Relaxed point defects in PdTa2O7 (C2/c)

Each is one defect in a periodic cell, named by the atoms that it adds and removes. Nearby atoms may have rearranged, and its site needn't be the most stable one. Unless it was free, the lattice is the bulk crystal's, which may come from another functional.

One O vacancy (O55Pd8Ta16), relaxed in r2SCAN:
79
Lattice="8.5582 2.405 5.5291 8.7941 2.405 -5.4773 17.4702 14.4298 -5.4514" pbc="T T T"
O 24.89 14.724 -8.78
Pd 21.878 13.221 -8.219
O 18.849 11.735 -7.603
O 22.575 14.792 -7.259
Ta 15.785 8.423 -7.245
Ta 24.456 15.635 -7.24
O 17.506 9.128 -6.827
O 26.198 16.362 -6.841
O 21.159 12.472 -6.466
Ta 19.23 13.231 -6.402
Ta 27.906 15.619 -6.351
O 24.838 14.146 -6.003
Pd 13.127 8.406 -5.464
O 14.936 9.265 -5.498
O 20.001 9.967 -5.402
Pd 21.799 10.886 -5.421
Pd 21.811 15.609 -5.448
O 28.67 17.171 -5.36
Pd 30.471 18.029 -5.413
O 19.989 14.754 -5.311
O 18.77 12.325 -4.867
O 10.371 5.04 -4.795
O 27.438 14.732 -4.828
Ta 15.724 10.817 -4.511
Ta 24.399 13.25 -4.459
O 13.765 6.78 -4.446
O 22.491 14.052 -4.357
O 31.144 16.404 -4.403
O 8.611 2.792 -4.085
O 17.438 10.083 -4.063
O 12.394 9.194 -3.759
Ta 10.273 3.448 -3.701
Ta 19.169 10.816 -3.654
O 21.056 11.641 -3.698
O 16.047 7.5 -3.266
O 24.799 14.741 -3.244
O 6.177 2.749 -2.766
O 14.86 5.124 -2.775
O 14.891 9.971 -2.764
Pd 13.09 6.054 -2.689
O 11.26 6.888 -2.667
O 23.548 12.371 -2.708
Pd 21.748 13.236 -2.672
O 19.921 9.264 -2.607
O 19.96 14.134 -2.649
O 28.629 16.501 -2.611
O 10.07 4.497 -2.186
O 18.733 11.733 -2.122
Ta 15.652 8.444 -1.744
O 22.387 14.876 -1.677
Ta 24.346 15.659 -1.72
O 13.754 7.735 -1.606
O 22.407 10.024 -1.648
O 26.067 16.382 -1.287
O 17.397 9.111 -1.239
O 3.685 2.802 -1.022
O 12.343 5.2 -1
O 21.017 12.438 -0.966
Ta 10.456 5.985 -0.946
Ta 19.132 8.408 -0.875
O 7.358 4.509 -0.561
O 16.035 6.91 -0.532
O 24.691 14.138 -0.522
O 6.149 2.055 -0.042
O 14.787 4.477 -0.014
O 14.822 9.307 0.023
O 19.875 9.969 0.101
O 9.993 5.109 0.611
Ta 6.907 3.59 0.967
Ta 15.455 6.067 0.983
O 13.635 6.844 1.087
O 8.641 2.888 1.401
O 17.319 10.087 1.444
Ta 10.362 3.615 1.837
O 12.278 4.399 1.76
Ta 19.047 10.812 1.871
O 15.978 7.513 2.214
Pd 12.936 6.007 2.816
O 9.925 4.499 3.396
